Relaxed structures from a DFT study of the reaction GaCH3(g) → GaCH3* (adsorption of a growth species) on clean GaN(11-20)

They can include metastable forms and reference structures, such as a clean host or a free molecule. Learned potentials proposed many of the starting structures, and made any amorphous part.

A slab (Ga40H16N40), relaxed in r2SCAN+rVV10 with the first 32 atoms held:
96
Lattice="11.0051 0 0 0 10.3482 0 0 0 25" pbc="T T F"
H 3.844 2.071 6
H 9.347 2.071 6
H 1.658 4.658 6
H 7.161 4.658 6
H 3.844 7.245 6
H 9.347 7.245 6
H 1.658 9.832 6
H 7.161 9.832 6
H 1.394 2.281 6.458
H 6.897 2.281 6.458
H 4.109 4.868 6.458
H 9.611 4.868 6.458
H 1.394 7.455 6.458
H 6.897 7.455 6.458
H 4.109 10.042 6.458
H 9.611 10.042 6.458
Ga 0.917 0 7.284
Ga 6.42 0 7.284
N 0.917 1.949 7.284
N 6.42 1.949 7.284
Ga 4.585 2.587 7.284
Ga 10.088 2.587 7.284
N 4.585 4.536 7.284
N 10.088 4.536 7.284
Ga 0.917 5.174 7.284
Ga 6.42 5.174 7.284
N 0.917 7.123 7.284
N 6.42 7.123 7.284
Ga 4.585 7.761 7.284
Ga 10.088 7.761 7.284
N 4.585 9.71 7.284
N 10.088 9.71 7.284
Ga 3.647 0.027 8.87
Ga 9.149 0.027 8.87
N 3.687 1.972 8.891
N 9.19 1.972 8.891
Ga 1.856 2.614 8.87
Ga 7.358 2.614 8.87
N 1.816 4.559 8.891
N 7.318 4.559 8.891
Ga 3.647 5.201 8.87
Ga 9.149 5.201 8.87
N 3.687 7.147 8.891
N 9.19 7.146 8.891
Ga 1.856 7.788 8.87
Ga 7.358 7.788 8.87
N 1.816 9.734 8.891
N 7.318 9.734 8.891
Ga 0.904 0.028 10.46
Ga 6.406 0.028 10.46
N 0.935 1.979 10.458
N 6.438 1.979 10.458
Ga 4.599 2.616 10.46
Ga 10.101 2.615 10.46
N 4.568 4.567 10.458
N 10.07 4.567 10.458
Ga 0.904 5.203 10.46
Ga 6.406 5.203 10.459
N 0.935 7.154 10.458
N 6.438 7.154 10.458
Ga 4.599 7.79 10.46
Ga 10.101 7.79 10.46
N 4.568 9.741 10.458
N 10.07 9.741 10.458
Ga 3.651 0.021 12.1
Ga 9.153 0.021 12.1
N 3.67 1.967 12.069
N 9.173 1.967 12.069
Ga 1.852 2.608 12.1
Ga 7.354 2.608 12.1
N 1.832 4.554 12.069
N 7.335 4.554 12.069
Ga 3.651 5.195 12.101
Ga 9.153 5.195 12.1
N 3.67 7.141 12.069
N 9.173 7.141 12.069
Ga 1.852 7.782 12.1
Ga 7.354 7.782 12.101
N 1.832 9.728 12.069
N 7.335 9.728 12.069
Ga 0.737 0.145 13.445
Ga 6.239 0.145 13.445
Ga 4.766 2.732 13.445
Ga 10.268 2.733 13.445
Ga 0.737 5.319 13.445
Ga 6.239 5.319 13.445
Ga 4.766 7.907 13.445
Ga 10.268 7.907 13.445
N 0.932 1.956 13.649
N 6.434 1.956 13.649
N 4.571 4.543 13.649
N 10.073 4.543 13.649
N 0.932 7.13 13.649
N 6.434 7.13 13.649
N 4.571 9.717 13.649
N 10.074 9.717 13.649

A slab (CGa41H19N40), relaxed in r2SCAN+rVV10 with the first 32 atoms held:
101
Lattice="11.0051 0 0 0 10.3482 0 0 0 25" pbc="T T F"
H 3.844 2.071 6
H 9.347 2.071 6
H 1.658 4.658 6
H 7.161 4.658 6
H 3.844 7.245 6
H 9.347 7.245 6
H 1.658 9.832 6
H 7.161 9.832 6
H 1.394 2.281 6.458
H 6.897 2.281 6.458
H 4.109 4.868 6.458
H 9.611 4.868 6.458
H 1.394 7.455 6.458
H 6.897 7.455 6.458
H 4.109 10.042 6.458
H 9.611 10.042 6.458
Ga 0.917 0 7.284
Ga 6.42 0 7.284
N 0.917 1.949 7.284
N 6.42 1.949 7.284
Ga 4.585 2.587 7.284
Ga 10.088 2.587 7.284
N 4.585 4.536 7.284
N 10.088 4.536 7.284
Ga 0.917 5.174 7.284
Ga 6.42 5.174 7.284
N 0.917 7.123 7.284
N 6.42 7.123 7.284
Ga 4.585 7.761 7.284
Ga 10.088 7.761 7.284
N 4.585 9.71 7.284
N 10.088 9.71 7.284
Ga 3.648 0.022 8.875
Ga 9.149 0.025 8.871
N 3.684 1.971 8.891
N 9.188 1.972 8.89
Ga 1.854 2.613 8.87
Ga 7.358 2.612 8.869
N 1.815 4.56 8.895
N 7.318 4.558 8.888
Ga 3.645 5.21 8.863
Ga 9.148 5.203 8.867
N 9.187 7.147 8.888
N 3.696 7.151 8.896
Ga 1.861 7.785 8.871
Ga 7.356 7.79 8.87
N 1.815 9.732 8.891
N 7.318 9.735 8.891
Ga 6.411 5.214 10.447
Ga 0.904 0.023 10.46
Ga 6.407 0.027 10.461
N 0.929 1.977 10.456
N 6.437 1.979 10.455
Ga 4.599 2.598 10.458
Ga 10.094 2.613 10.461
N 4.577 4.552 10.452
N 10.059 4.564 10.461
Ga 0.891 5.205 10.457
N 0.926 7.152 10.452
N 6.442 7.158 10.455
Ga 4.604 7.801 10.492
Ga 10.094 7.79 10.459
N 10.068 9.741 10.46
N 4.568 9.751 10.463
Ga 3.635 5.231 12.009
Ga 9.15 0.015 12.106
N 3.666 1.969 12.08
N 9.162 1.963 12.073
Ga 1.845 2.6 12.092
Ga 7.34 2.595 12.103
N 1.831 4.548 12.067
N 7.312 4.543 12.065
Ga 9.137 5.2 12.099
N 9.165 7.144 12.068
N 3.679 7.152 12.055
Ga 1.868 7.776 12.084
Ga 7.326 7.801 12.116
N 1.834 9.727 12.068
N 7.33 9.745 12.075
Ga 3.666 10.335 12.132
Ga 0.743 0.142 13.442
Ga 6.199 0.121 13.448
Ga 10.258 2.726 13.442
Ga 0.719 5.3 13.446
Ga 6.269 5.375 13.418
Ga 10.277 7.899 13.435
Ga 4.736 2.73 13.458
N 6.4 1.957 13.647
N 10.054 4.536 13.646
N 0.946 7.113 13.641
N 6.423 7.164 13.64
N 0.928 1.958 13.651
N 4.539 4.594 13.69
N 4.553 9.69 13.684
N 10.083 9.709 13.65
Ga 4.61 7.806 13.78
Ga 3.538 5.922 14.947
H 1.871 3.928 15.333
C 2.273 4.761 15.927
H 1.458 5.317 16.39
H 2.854 4.284 16.724

A slab (CGa41H19N40), relaxed in r2SCAN+rVV10 with the first 32 atoms held:
101
Lattice="11.0051 0 0 0 10.3482 0 0 0 25" pbc="T T F"
H 3.844 2.071 6
H 9.347 2.071 6
H 1.658 4.658 6
H 7.161 4.658 6
H 3.844 7.245 6
H 9.347 7.245 6
H 1.658 9.832 6
H 7.161 9.832 6
H 1.394 2.281 6.458
H 6.897 2.281 6.458
H 4.109 4.868 6.458
H 9.611 4.868 6.458
H 1.394 7.455 6.458
H 6.897 7.455 6.458
H 4.109 10.042 6.458
H 9.611 10.042 6.458
Ga 0.917 0 7.284
Ga 6.42 0 7.284
N 0.917 1.949 7.284
N 6.42 1.949 7.284
Ga 4.585 2.587 7.284
Ga 10.088 2.587 7.284
N 4.585 4.536 7.284
N 10.088 4.536 7.284
Ga 0.917 5.174 7.284
Ga 6.42 5.174 7.284
N 0.917 7.123 7.284
N 6.42 7.123 7.284
Ga 4.585 7.761 7.284
Ga 10.088 7.761 7.284
N 4.585 9.71 7.284
N 10.088 9.71 7.284
Ga 3.649 0.027 8.872
Ga 9.147 0.027 8.866
N 3.688 1.972 8.892
N 9.191 1.974 8.891
Ga 1.861 2.613 8.87
Ga 7.356 2.622 8.866
N 1.818 4.559 8.892
N 7.31 4.565 8.895
Ga 3.65 5.201 8.876
Ga 9.142 5.199 8.864
N 3.685 7.147 8.891
N 9.188 7.144 8.89
Ga 1.858 7.787 8.871
Ga 7.353 7.785 8.872
N 1.817 9.733 8.891
N 7.32 9.731 8.888
N 6.43 1.972 10.442
N 10.094 4.562 10.448
Ga 0.912 0.026 10.461
Ga 6.402 0.022 10.453
N 0.95 1.978 10.467
Ga 4.595 2.622 10.464
Ga 10.116 2.61 10.451
N 4.548 4.569 10.472
Ga 0.926 5.206 10.464
Ga 6.387 5.207 10.486
N 0.937 7.154 10.464
N 6.425 7.157 10.451
Ga 4.589 7.787 10.467
Ga 10.104 7.791 10.45
N 4.562 9.741 10.46
N 10.078 9.74 10.451
N 9.176 1.962 12.05
N 7.329 4.56 12.038
Ga 9.119 5.203 12.013
Ga 3.663 0.026 12.112
Ga 9.146 0.016 12.078
N 3.692 1.976 12.088
Ga 1.874 2.609 12.11
Ga 7.351 2.623 12.052
N 1.821 4.557 12.107
N 3.662 7.145 12.084
N 9.164 7.142 12.056
Ga 1.849 7.771 12.114
Ga 7.326 7.768 12.105
N 1.839 9.721 12.077
N 7.336 9.726 12.057
Ga 3.695 5.201 12.16
Ga 0.75 0.138 13.441
Ga 6.253 0.149 13.44
Ga 0.691 5.31 13.442
Ga 4.793 7.9 13.443
Ga 10.237 7.924 13.429
Ga 10.261 2.643 13.457
Ga 4.805 2.769 13.458
N 6.481 1.967 13.643
N 10.07 9.736 13.644
N 0.949 1.954 13.659
N 9.982 4.507 13.654
N 4.649 4.571 13.668
Ga 6.433 5.266 13.747
N 0.881 7.114 13.655
N 6.446 7.146 13.657
N 4.584 9.721 13.652
Ga 8.332 4.156 14.902
H 9.266 1.633 15.284
C 9.081 2.555 15.864
H 9.996 2.794 16.411
H 8.306 2.248 16.57

A slab (CGa41H19N40), relaxed in r2SCAN+rVV10 with the first 32 atoms held:
101
Lattice="11.0051 0 0 0 10.3482 0 0 0 25" pbc="T T F"
H 3.844 2.071 6
H 9.347 2.071 6
H 1.658 4.658 6
H 7.161 4.658 6
H 3.844 7.245 6
H 9.347 7.245 6
H 1.658 9.832 6
H 7.161 9.832 6
H 1.394 2.281 6.458
H 6.897 2.281 6.458
H 4.109 4.868 6.458
H 9.611 4.868 6.458
H 1.394 7.455 6.458
H 6.897 7.455 6.458
H 4.109 10.042 6.458
H 9.611 10.042 6.458
Ga 0.917 0 7.284
Ga 6.42 0 7.284
N 0.917 1.949 7.284
N 6.42 1.949 7.284
Ga 4.585 2.587 7.284
Ga 10.088 2.587 7.284
N 4.585 4.536 7.284
N 10.088 4.536 7.284
Ga 0.917 5.174 7.284
Ga 6.42 5.174 7.284
N 0.917 7.123 7.284
N 6.42 7.123 7.284
Ga 4.585 7.761 7.284
Ga 10.088 7.761 7.284
N 4.585 9.71 7.284
N 10.088 9.71 7.284
Ga 3.649 0.027 8.873
Ga 9.145 0.025 8.866
N 3.688 1.973 8.893
N 9.187 1.972 8.888
Ga 1.862 2.614 8.869
Ga 7.352 2.621 8.87
N 1.818 4.56 8.893
N 7.313 4.564 8.892
Ga 3.652 5.201 8.877
Ga 9.142 5.2 8.864
N 3.685 7.147 8.891
N 9.19 7.144 8.894
Ga 1.859 7.789 8.87
Ga 7.353 7.785 8.871
N 1.815 9.734 8.892
N 7.318 9.731 8.887
N 6.429 1.973 10.446
Ga 10.113 2.609 10.44
N 6.428 7.153 10.446
Ga 0.91 0.028 10.46
Ga 6.401 0.025 10.454
N 0.945 1.981 10.465
Ga 4.595 2.618 10.468
N 4.55 4.566 10.469
N 10.1 4.561 10.453
Ga 0.931 5.211 10.465
Ga 6.389 5.202 10.483
N 0.939 7.159 10.466
Ga 4.593 7.787 10.466
Ga 10.105 7.793 10.455
N 4.56 9.74 10.461
N 10.075 9.743 10.454
N 9.165 1.97 12.044
N 7.327 4.554 12.029
Ga 9.112 5.192 12.007
Ga 3.66 0.025 12.115
Ga 9.139 0.019 12.082
N 3.68 1.975 12.091
Ga 1.87 2.616 12.106
Ga 7.337 2.624 12.078
N 1.833 4.562 12.106
N 3.665 7.14 12.079
N 9.171 7.133 12.068
Ga 1.858 7.782 12.111
Ga 7.329 7.765 12.097
N 1.832 9.733 12.081
N 7.337 9.72 12.052
Ga 3.713 5.198 12.16
Ga 6.24 0.127 13.436
Ga 0.736 0.159 13.438
Ga 10.242 2.694 13.412
Ga 0.73 5.327 13.45
Ga 4.793 7.888 13.443
Ga 10.253 7.934 13.431
Ga 4.798 2.755 13.469
N 6.456 1.934 13.633
N 6.449 7.136 13.642
N 10.067 9.741 13.644
N 0.914 1.98 13.653
N 10.006 4.545 13.691
N 4.668 4.562 13.668
Ga 6.463 5.232 13.747
N 0.9 7.131 13.657
N 4.57 9.706 13.654
Ga 8.563 5.092 15.054
H 10.63 5.961 16.368
C 9.548 5.983 16.51
H 9.222 7.026 16.576
H 9.307 5.517 17.468

A slab (CGa41H19N40), relaxed in r2SCAN+rVV10 with the first 32 atoms held:
101
Lattice="11.0051 0 0 0 10.3482 0 0 0 25" pbc="T T F"
H 3.844 2.071 6
H 9.347 2.071 6
H 1.658 4.658 6
H 7.161 4.658 6
H 3.844 7.245 6
H 9.347 7.245 6
H 1.658 9.832 6
H 7.161 9.832 6
H 1.394 2.281 6.458
H 6.897 2.281 6.458
H 4.109 4.868 6.458
H 9.611 4.868 6.458
H 1.394 7.455 6.458
H 6.897 7.455 6.458
H 4.109 10.042 6.458
H 9.611 10.042 6.458
Ga 0.917 0 7.284
Ga 6.42 0 7.284
N 0.917 1.949 7.284
N 6.42 1.949 7.284
Ga 4.585 2.587 7.284
Ga 10.088 2.587 7.284
N 4.585 4.536 7.284
N 10.088 4.536 7.284
Ga 0.917 5.174 7.284
Ga 6.42 5.174 7.284
N 0.917 7.123 7.284
N 6.42 7.123 7.284
Ga 4.585 7.761 7.284
Ga 10.088 7.761 7.284
N 4.585 9.71 7.284
N 10.088 9.71 7.284
Ga 3.647 0.027 8.87
Ga 9.149 0.027 8.869
N 3.685 1.971 8.889
N 9.188 1.973 8.891
Ga 1.856 2.615 8.869
Ga 7.357 2.621 8.868
N 1.816 4.56 8.889
N 7.313 4.565 8.895
Ga 3.649 5.199 8.871
Ga 9.145 5.199 8.871
N 3.688 7.146 8.891
N 9.193 7.147 8.896
Ga 1.857 7.788 8.87
Ga 7.36 7.784 8.871
N 1.817 9.733 8.89
N 7.32 9.73 8.889
N 6.434 1.976 10.449
Ga 0.906 0.029 10.458
Ga 6.407 0.031 10.452
N 0.933 1.98 10.456
Ga 4.597 2.615 10.457
Ga 10.102 2.619 10.457
N 4.565 4.563 10.454
N 10.074 4.57 10.458
Ga 0.909 5.205 10.458
Ga 6.403 5.195 10.487
N 0.943 7.157 10.464
N 6.439 7.151 10.463
Ga 4.602 7.789 10.455
Ga 10.108 7.79 10.463
N 4.569 9.738 10.456
N 10.073 9.741 10.456
Ga 3.652 0.016 12.099
Ga 9.159 0.032 12.095
N 3.66 1.957 12.06
N 9.174 1.976 12.071
Ga 1.85 2.617 12.095
Ga 7.35 2.612 12.087
N 7.323 4.549 12.066
N 1.839 4.562 12.065
Ga 3.679 5.188 12.109
Ga 9.137 5.187 12.089
N 3.693 7.137 12.075
N 9.176 7.141 12.083
Ga 1.869 7.782 12.105
Ga 7.357 7.786 12.078
N 1.835 9.729 12.071
N 7.343 9.733 12.06
Ga 6.239 0.148 13.428
Ga 0.739 0.165 13.435
Ga 4.74 2.72 13.446
Ga 10.259 2.752 13.449
Ga 0.743 5.327 13.433
Ga 4.791 7.9 13.432
Ga 10.288 7.921 13.444
N 0.925 1.976 13.648
N 6.422 1.955 13.632
N 4.563 4.528 13.645
N 10.08 9.732 13.644
N 10.066 4.571 13.661
Ga 6.339 5.118 13.675
N 0.945 7.136 13.654
N 6.469 7.129 13.658
N 4.577 9.709 13.652
Ga 7.663 6.302 15.186
H 8.75 8.604 15.737
H 9.877 7.265 16.102
C 8.83 7.583 16.113
H 8.519 7.572 17.163
